Relaxed structures from a DFT study of CoCp(CO)2 adsorbed on Si0.5Ge0.5(100)-(2×1), with one H on each dimer atom

They can include metastable forms and reference structures, such as a clean host or a free molecule. Learned potentials proposed many of the starting structures, and made any amorphous part.

A slab (C7CoGe28H29O2Si28), relaxed in r2SCAN+rVV10 with the first 32 atoms held:
95
Lattice="11.0667 0 0 0 11.0667 0 0 0 32" pbc="T T F"
H 3.598 0.842 5.015
H 9.121 0.841 5.006
H 4.704 1.916 5.021
H 10.257 1.954 5.036
H 0.807 3.582 5.037
H 6.372 3.599 5.017
H 1.93 4.685 5.029
H 7.483 4.721 5.046
H 9.133 6.326 5.044
H 3.584 6.371 5
H 4.724 7.489 5.036
H 10.237 7.505 5.044
H 0.831 9.102 5.049
H 6.342 9.119 5.042
H 1.928 10.234 5.017
H 7.467 10.225 5.018
Ge 2.767 0 5.959
Ge 8.3 0 5.959
Si 0 2.767 5.959
Ge 5.533 2.767 5.959
Ge 2.767 5.533 5.959
Si 8.3 5.533 5.959
Si 0 8.3 5.959
Si 5.533 8.3 5.959
Si 1.383 1.383 7.343
Ge 6.917 1.383 7.343
Si 4.15 4.15 7.343
Ge 9.683 4.15 7.343
Si 1.383 6.917 7.343
Si 6.917 6.917 7.343
Ge 4.15 9.683 7.343
Ge 9.683 9.683 7.343
Si 2.725 2.807 8.674
Si 0.051 5.512 8.702
Ge 5.533 5.534 8.722
Ge 2.754 8.278 8.742
Si 8.258 8.302 8.688
Si 5.549 11.046 8.713
Ge 11.065 0.045 8.761
Ge 8.333 2.741 8.787
Ge 4.118 1.383 9.982
Ge 9.665 6.9 9.984
Si 1.37 4.13 10.135
Si 6.933 4.163 10.06
Si 1.396 9.7 10.057
Si 9.716 1.399 10.229
Ge 4.16 6.917 10.224
Ge 6.904 9.664 10.168
Ge 5.532 2.775 11.362
Si 8.282 5.543 11.355
Ge 11.054 8.32 11.362
Si 2.769 11.058 11.355
Si 0.04 2.767 11.577
Ge 2.729 5.492 11.623
Si 5.535 8.303 11.643
Ge 8.339 11.056 11.629
Si 1.461 1.292 12.82
Ge 9.639 4.24 12.848
Si 6.99 6.836 12.844
Si 4.079 9.775 12.839
Ge 6.829 1.433 12.923
Ge 1.284 6.985 12.934
Si 9.778 9.608 12.904
Ge 4.225 4.072 12.951
Si 4.995 0.459 14.107
Ge 7.788 3.313 14.146
Si 6.077 5.059 14.1
Si 10.523 6.05 14.141
Ge 8.8 7.784 14.117
Ge 2.251 8.886 14.117
Si 0.501 10.6 14.061
Ge 3.258 2.178 14.151
H 5.357 0.044 15.496
H 5.752 5.448 15.502
H 10.846 5.654 15.541
H 8.375 8.164 15.545
H 0.159 11.008 15.456
H 2.834 2.509 15.589
H 8.19 2.975 15.592
H 2.627 8.563 15.57
O 2.813 5.593 15.836
H 5.426 8.169 15.808
C 3.358 6.138 16.695
C 5.407 8.143 16.889
H 6.926 6.564 17.37
H 3.896 9.722 17.391
C 6.207 7.29 17.714
C 4.594 8.971 17.725
Co 4.159 6.937 17.98
C 5.838 7.541 19.05
C 4.838 8.581 19.056
C 3.251 6.085 19.16
H 6.22 7.035 19.922
H 4.353 8.976 19.935
O 2.642 5.513 19.95

A slab (C7CoGe28H29O2Si28), relaxed in r2SCAN+rVV10 with the first 32 atoms held:
95
Lattice="11.0667 0 0 0 11.0667 0 0 0 32" pbc="T T F"
H 3.598 0.842 5.015
H 9.121 0.841 5.006
H 4.704 1.916 5.021
H 10.257 1.954 5.036
H 0.807 3.582 5.037
H 6.372 3.599 5.017
H 1.93 4.685 5.029
H 7.483 4.721 5.046
H 9.133 6.326 5.044
H 3.584 6.371 5
H 4.724 7.489 5.036
H 10.237 7.505 5.044
H 0.831 9.102 5.049
H 6.342 9.119 5.042
H 1.928 10.234 5.017
H 7.467 10.225 5.018
Ge 2.767 0 5.959
Ge 8.3 0 5.959
Si 0 2.767 5.959
Ge 5.533 2.767 5.959
Ge 2.767 5.533 5.959
Si 8.3 5.533 5.959
Si 0 8.3 5.959
Si 5.533 8.3 5.959
Si 1.383 1.383 7.343
Ge 6.917 1.383 7.343
Si 4.15 4.15 7.343
Ge 9.683 4.15 7.343
Si 1.383 6.917 7.343
Si 6.917 6.917 7.343
Ge 4.15 9.683 7.343
Ge 9.683 9.683 7.343
Si 2.725 2.806 8.675
Si 0.049 5.514 8.703
Ge 5.533 5.535 8.72
Ge 2.754 8.279 8.741
Si 8.257 8.304 8.69
Si 5.549 11.046 8.716
Ge 11.062 0.046 8.759
Ge 8.331 2.741 8.786
Ge 4.117 1.382 9.986
Ge 9.662 6.9 9.988
Si 1.367 4.129 10.133
Si 6.934 4.165 10.058
Si 1.394 9.703 10.053
Si 9.71 1.396 10.227
Ge 4.167 6.925 10.221
Ge 6.901 9.663 10.173
Ge 5.535 2.778 11.361
Si 8.274 5.547 11.36
Ge 11.053 8.325 11.359
Si 2.766 11.053 11.356
Si 0.032 2.763 11.571
Ge 2.732 5.498 11.608
Ge 8.336 11.056 11.637
Si 5.536 8.306 11.654
Si 1.45 1.289 12.812
Ge 9.631 4.234 12.842
Si 4.073 9.775 12.847
Ge 6.824 1.439 12.932
Ge 4.228 4.086 12.939
Si 6.988 6.837 12.859
Ge 1.292 6.99 12.921
Si 9.78 9.604 12.911
Si 4.969 0.478 14.097
Ge 3.242 2.197 14.127
Si 6.065 5.071 14.122
Si 10.537 6.04 14.12
Ge 8.815 7.766 14.117
Ge 2.257 8.879 14.132
Si 0.505 10.595 14.066
Ge 7.779 3.323 14.155
H 5.29 0.098 15.5
H 5.72 5.454 15.521
H 10.874 5.644 15.519
H 0.158 11.017 15.457
H 2.821 2.533 15.567
H 8.197 2.979 15.596
H 8.425 8.115 15.56
H 2.631 8.54 15.581
H 8.08 10.953 15.671
O 5.538 8.326 15.859
C 6.098 8.902 16.687
C 8.079 10.977 16.752
H 6.472 1.41 17.206
H 9.704 9.527 17.281
C 7.223 0.725 17.564
C 8.943 10.22 17.602
Co 6.929 9.747 17.922
C 7.513 0.421 18.907
C 8.574 10.511 18.931
C 6.158 8.837 19.156
H 7.016 0.829 19.774
H 8.999 10.072 19.82
O 5.64 8.226 19.981

A slab (C7CoGe28H29O2Si28), relaxed in r2SCAN+rVV10 with the first 32 atoms held:
95
Lattice="11.0667 0 0 0 11.0667 0 0 0 32" pbc="T T F"
H 3.598 0.842 5.015
H 9.121 0.841 5.006
H 4.704 1.916 5.021
H 10.257 1.954 5.036
H 0.807 3.582 5.037
H 6.372 3.599 5.017
H 1.93 4.685 5.029
H 7.483 4.721 5.046
H 9.133 6.326 5.044
H 3.584 6.371 5
H 4.724 7.489 5.036
H 10.237 7.505 5.044
H 0.831 9.102 5.049
H 6.342 9.119 5.042
H 1.928 10.234 5.017
H 7.467 10.225 5.018
Ge 2.767 0 5.959
Ge 8.3 0 5.959
Si 0 2.767 5.959
Ge 5.533 2.767 5.959
Ge 2.767 5.533 5.959
Si 8.3 5.533 5.959
Si 0 8.3 5.959
Si 5.533 8.3 5.959
Si 1.383 1.383 7.343
Ge 6.917 1.383 7.343
Si 4.15 4.15 7.343
Ge 9.683 4.15 7.343
Si 1.383 6.917 7.343
Si 6.917 6.917 7.343
Ge 4.15 9.683 7.343
Ge 9.683 9.683 7.343
Si 2.725 2.807 8.674
Si 0.05 5.513 8.702
Ge 5.533 5.535 8.722
Ge 2.754 8.278 8.743
Si 8.257 8.303 8.688
Si 5.549 11.045 8.714
Ge 11.065 0.044 8.761
Ge 8.332 2.741 8.787
Ge 4.116 1.382 9.983
Ge 9.664 6.899 9.984
Si 1.37 4.13 10.132
Si 6.933 4.165 10.06
Si 1.397 9.702 10.058
Si 9.713 1.396 10.228
Ge 4.167 6.923 10.225
Ge 6.9 9.661 10.171
Ge 5.536 2.771 11.36
Si 8.278 5.548 11.358
Ge 11.05 8.324 11.359
Si 2.772 11.055 11.36
Si 0.039 2.766 11.571
Ge 2.732 5.496 11.614
Ge 8.335 11.053 11.63
Si 5.536 8.306 11.656
Si 1.456 1.293 12.814
Ge 9.637 4.236 12.84
Ge 6.824 1.428 12.927
Ge 4.229 4.075 12.942
Si 6.993 6.839 12.857
Ge 1.286 6.99 12.925
Si 9.774 9.604 12.907
Si 4.079 9.778 12.854
Si 4.991 0.463 14.121
Ge 3.254 2.182 14.141
Ge 7.79 3.306 14.142
Si 6.085 5.054 14.1
Si 10.525 6.046 14.126
Ge 8.805 7.78 14.129
Ge 2.244 8.894 14.121
Si 0.494 10.604 14.058
H 5.342 0.079 15.517
H 5.765 5.427 15.507
H 10.867 5.636 15.521
H 0.151 11.013 15.453
H 2.82 2.531 15.575
H 8.193 2.971 15.589
H 8.405 8.148 15.563
H 2.603 8.573 15.579
H 2.87 5.676 15.679
O 5.49 8.25 15.796
C 4.903 7.721 16.637
C 2.881 5.679 16.76
H 4.519 4.22 17.234
H 1.24 7.115 17.269
C 3.759 4.9 17.585
C 2.015 6.442 17.597
Co 4.021 6.958 17.889
C 3.478 5.226 18.923
C 2.406 6.191 18.931
C 4.697 7.992 19.079
H 3.986 4.845 19.794
H 1.983 6.646 19.813
O 5.147 8.691 19.874

A slab (C7CoGe28H29O2Si28), relaxed in r2SCAN+rVV10 with the first 32 atoms held:
95
Lattice="11.0667 0 0 0 11.0667 0 0 0 32" pbc="T T F"
H 3.598 0.842 5.015
H 9.121 0.841 5.006
H 4.704 1.916 5.021
H 10.257 1.954 5.036
H 0.807 3.582 5.037
H 6.372 3.599 5.017
H 1.93 4.685 5.029
H 7.483 4.721 5.046
H 9.133 6.326 5.044
H 3.584 6.371 5
H 4.724 7.489 5.036
H 10.237 7.505 5.044
H 0.831 9.102 5.049
H 6.342 9.119 5.042
H 1.928 10.234 5.017
H 7.467 10.225 5.018
Ge 2.767 0 5.959
Ge 8.3 0 5.959
Si 0 2.767 5.959
Ge 5.533 2.767 5.959
Ge 2.767 5.533 5.959
Si 8.3 5.533 5.959
Si 0 8.3 5.959
Si 5.533 8.3 5.959
Si 1.383 1.383 7.343
Ge 6.917 1.383 7.343
Si 4.15 4.15 7.343
Ge 9.683 4.15 7.343
Si 1.383 6.917 7.343
Si 6.917 6.917 7.343
Ge 4.15 9.683 7.343
Ge 9.683 9.683 7.343
Si 2.725 2.807 8.674
Si 0.05 5.513 8.703
Ge 5.533 5.533 8.72
Ge 2.753 8.278 8.742
Si 8.258 8.305 8.687
Si 5.55 11.047 8.715
Ge 11.063 0.045 8.759
Ge 8.333 2.74 8.788
Ge 4.119 1.385 9.985
Ge 9.665 6.904 9.984
Si 1.369 4.128 10.134
Si 6.933 4.163 10.06
Si 1.393 9.702 10.055
Si 9.716 1.398 10.231
Ge 4.164 6.918 10.221
Ge 6.908 9.667 10.17
Ge 5.536 2.774 11.367
Si 8.279 5.549 11.351
Ge 11.053 8.325 11.364
Si 2.766 11.058 11.351
Si 0.04 2.764 11.578
Ge 2.732 5.49 11.616
Si 5.539 8.305 11.639
Ge 8.341 11.059 11.64
Si 1.462 1.288 12.823
Ge 9.634 4.242 12.837
Si 6.99 6.838 12.845
Si 4.08 9.777 12.827
Ge 6.829 1.439 12.938
Ge 1.288 6.986 12.927
Si 9.783 9.607 12.918
Ge 4.227 4.074 12.951
Si 4.991 0.452 14.107
Ge 7.783 3.334 14.148
Si 6.066 5.077 14.116
Si 10.525 6.047 14.13
Ge 8.801 7.778 14.123
Ge 2.271 8.875 14.12
Si 0.517 10.59 14.072
Ge 3.26 2.177 14.154
H 5.337 0.006 15.486
H 5.726 5.486 15.51
H 10.861 5.642 15.527
H 0.181 10.998 15.468
H 8.167 0.136 15.624
H 2.83 2.519 15.587
H 8.21 3.004 15.583
H 8.378 8.143 15.555
H 2.674 8.539 15.565
C 8.256 0.138 16.7
H 9.787 1.706 17.095
H 6.727 9.711 17.344
C 9.107 0.96 17.476
C 7.498 10.418 17.612
C 5.433 1.302 18.035
Co 7.147 1.336 18.008
O 4.283 1.28 18.052
C 7.184 3.047 18.138
O 7.204 4.195 18.218
C 8.92 0.637 18.868
C 7.935 10.705 18.951
H 9.43 1.105 19.694
H 7.544 10.259 19.851

A slab (C7CoGe28H29O2Si28), relaxed in r2SCAN+rVV10 with the first 32 atoms held:
95
Lattice="11.0667 0 0 0 11.0667 0 0 0 32" pbc="T T F"
H 3.598 0.842 5.015
H 9.121 0.841 5.006
H 4.704 1.916 5.021
H 10.257 1.954 5.036
H 0.807 3.582 5.037
H 6.372 3.599 5.017
H 1.93 4.685 5.029
H 7.483 4.721 5.046
H 9.133 6.326 5.044
H 3.584 6.371 5
H 4.724 7.489 5.036
H 10.237 7.505 5.044
H 0.831 9.102 5.049
H 6.342 9.119 5.042
H 1.928 10.234 5.017
H 7.467 10.225 5.018
Ge 2.767 0 5.959
Ge 8.3 0 5.959
Si 0 2.767 5.959
Ge 5.533 2.767 5.959
Ge 2.767 5.533 5.959
Si 8.3 5.533 5.959
Si 0 8.3 5.959
Si 5.533 8.3 5.959
Si 1.383 1.383 7.343
Ge 6.917 1.383 7.343
Si 4.15 4.15 7.343
Ge 9.683 4.15 7.343
Si 1.383 6.917 7.343
Si 6.917 6.917 7.343
Ge 4.15 9.683 7.343
Ge 9.683 9.683 7.343
Si 2.73 2.794 8.677
Si 0.046 5.525 8.703
Ge 5.532 5.536 8.718
Ge 2.756 8.277 8.743
Si 8.271 8.297 8.689
Si 5.533 11.053 8.714
Ge 11.065 0.046 8.76
Ge 8.339 2.736 8.785
Ge 4.097 1.364 10.024
Si 6.938 4.165 10.045
Ge 9.687 6.922 10.021
Si 1.367 4.127 10.105
Si 1.399 9.704 10.055
Ge 6.9 9.664 10.132
Si 9.72 1.394 10.232
Ge 4.162 6.918 10.224
Ge 5.542 2.778 11.353
Si 8.284 5.542 11.35
Ge 0.017 8.364 11.414
Si 2.733 11.027 11.415
Si 0.06 2.771 11.559
Ge 2.717 5.476 11.593
Si 5.556 8.314 11.62
Ge 8.326 11.032 11.6
Ge 9.636 4.222 12.83
Si 6.989 6.834 12.833
Si 4.111 9.765 12.849
Si 1.437 1.299 12.851
Ge 6.85 1.438 12.903
Ge 4.235 4.085 12.928
Ge 1.294 6.964 12.93
Si 9.763 9.633 12.923
Si 5.025 0.472 14.09
Ge 3.281 2.188 14.125
Ge 7.785 3.318 14.144
Si 6.073 5.072 14.103
Si 10.515 6.03 14.115
Ge 8.798 7.773 14.103
Si 10.988 0.104 14.222
H 9.923 1.177 14.262
Ge 2.827 8.314 14.257
H 3.892 7.261 14.656
H 5.39 0.075 15.484
H 5.736 5.473 15.502
H 10.843 5.63 15.517
H 8.373 8.093 15.546
H 2.923 2.537 15.579
H 8.194 2.97 15.588
C 2.225 8.907 16.071
H 0.124 7.958 16.24
H 3.144 11.015 16.298
C 0.79 8.754 16.546
Co 0.324 10.776 16.471
C 0.366 1.452 16.639
C 2.351 10.334 16.574
C 9.647 10.71 16.628
O 0.385 2.594 16.721
H 2.882 8.246 16.664
O 8.505 10.67 16.698
C 0.715 9.369 17.845
C 1.711 10.378 17.863
H 0.003 9.153 18.628
H 1.904 0.011 18.663

The free adsorbate (C7CoH5O2), relaxed in r2SCAN+rVV10:
15
C7CoH5O2
Co 0.455 0.526 -0.029
C -1.548 0.006 -0.328
C -0.676 -0.751 -1.165
C 0.205 -1.529 -0.341
C -0.081 -1.207 0.997
C -1.157 -0.248 1.006
H -2.326 0.675 -0.654
H -0.685 -0.751 -2.244
H 0.97 -2.203 -0.691
H 0.429 -1.585 1.869
H -1.583 0.203 1.889
C 1.337 1.278 -1.292
O 1.928 1.784 -2.139
C 1.137 1.556 1.16
O 1.592 2.245 1.96
